Relaxed structures from a DFT study of these cases:
- bulk polar (Pca21) HfO2; stress-free
- bulk fcc Al; stress-free
- a shorted capacitor of polar (Pca21) HfO2 (111) between Al(111) electrodes; 6 cation planes thick, fcc Al strained to fit the film, abrupt single-domain model

They can include metastable forms, forms that only their symmetry keeps from distorting, and reference structures, such as a clean host or a free molecule. Many lattices were held, and may come from another functional. Learned potentials proposed many of the starting structures, and made any amorphous part.

A periodic stack of film and electrode (35 Al, 24 Hf and 48 O atoms), relaxed in r2SCAN+rVV10 with its third lattice vector free:
107
Lattice="-3.4706 6.1986 0 -7.2375 0 0 -2.3289 1.3851 30.3611" pbc="T T T"
Hf -8.906 3.324 0.08
O -3.4 2.069 0.426
O -9.044 5.375 0.835
O -6.983 3.098 0.883
O -0.649 0.511 1.585
O -4.586 3.769 1.863
O -6.849 6.265 2.01
O -9.107 3.282 2.218
O -5.487 1.235 2.683
Hf -3.543 2.089 2.678
Hf -7.278 2.172 2.784
Hf -8.656 5.322 2.899
Hf -5.157 5.402 2.968
O -6.918 4.163 3.407
O -1.756 1.27 3.712
O -3.233 5.15 3.781
O -4.105 2.597 4.554
O -8.065 5.886 4.843
O -6.833 2.173 4.955
O -5.342 5.383 5.109
O -8.959 3.345 5.583
Hf -7.013 4.195 5.625
Hf -3.524 4.273 5.724
Hf -1.416 1.236 5.81
Hf -5.159 1.312 5.92
O -10.41 6.264 6.334
O -3.216 1.058 6.728
O -5.231 3.394 6.658
O -7.585 4.703 7.502
O -8.057 1.805 7.763
O -3.063 4.276 7.884
O -5.343 1.289 8.049
O -5.192 5.454 8.516
Hf -10.491 6.302 8.558
Hf -4.884 3.345 8.746
Hf -6.995 6.377 8.667
Hf -8.63 3.419 8.86
O -3.172 2.171 9.272
O -8.708 5.499 9.607
O -6.684 3.167 9.669
O -7.601 0.619 10.434
O -4.288 3.924 10.678
O -6.527 6.372 10.826
O -8.803 3.395 10.992
O -5.192 1.348 11.451
Hf -3.257 2.219 11.491
Hf -6.992 2.278 11.589
Hf -8.34 5.449 11.697
Hf -4.856 5.517 11.806
O -6.622 4.27 12.241
O -1.472 1.419 12.56
O -10.149 5.276 12.584
O -3.891 2.807 13.295
O -7.685 6.049 13.635
O -6.546 2.282 13.74
O -5.046 5.527 13.953
O -8.617 3.557 14.418
Hf -6.703 4.298 14.433
Hf -3.233 4.379 14.524
Hf -8.29 1.344 14.611
Hf -4.894 1.399 14.722
O -10.071 6.358 15.055
O -2.918 1.585 15.436
O -4.967 3.494 15.463
Al -2.951 1.627 17.264
Al -5.027 3.444 17.306
Al -7.599 2.534 17.504
Al -7.079 5.185 17.48
Al -9.662 4.293 17.68
Al -4.423 6.084 17.708
Al -9.031 6.99 17.664
Al -8.73 1.421 19.929
Al -6.112 2.3 19.909
Al -3.532 3.154 19.878
Al -8.12 4.067 19.924
Al -5.535 4.924 19.919
Al -7.521 6.714 19.917
Al -10.153 5.834 19.985
Al -7.185 1.171 22.273
Al -4.583 2.051 22.283
Al -9.201 2.948 22.27
Al -6.577 3.83 22.325
Al -3.977 4.7 22.269
Al -8.6 5.596 22.312
Al -6 6.486 22.314
Al -3.023 1.835 24.582
Al -7.645 2.719 24.607
Al -9.131 7.109 24.633
Al -5.037 3.581 24.726
Al -9.702 4.47 24.671
Al -7.046 5.362 24.664
Al -11.71 6.227 24.676
Al -8.759 1.6 26.84
Al -7.619 6.94 26.867
Al -6.145 2.525 27.01
Al -8.174 4.285 26.967
Al -10.215 6.031 27.314
Al -3.547 3.319 27.44
Al -5.652 5.222 27.526
O -10.237 6.006 29.12
O -3.42 3.113 29.271
O -5.683 5.6 29.408
O -7.938 2.652 29.774
Hf -2.421 1.453 30.064
O -7.844 6.743 30.065
Hf -6.232 1.452 30.274
Hf -7.491 4.633 30.287
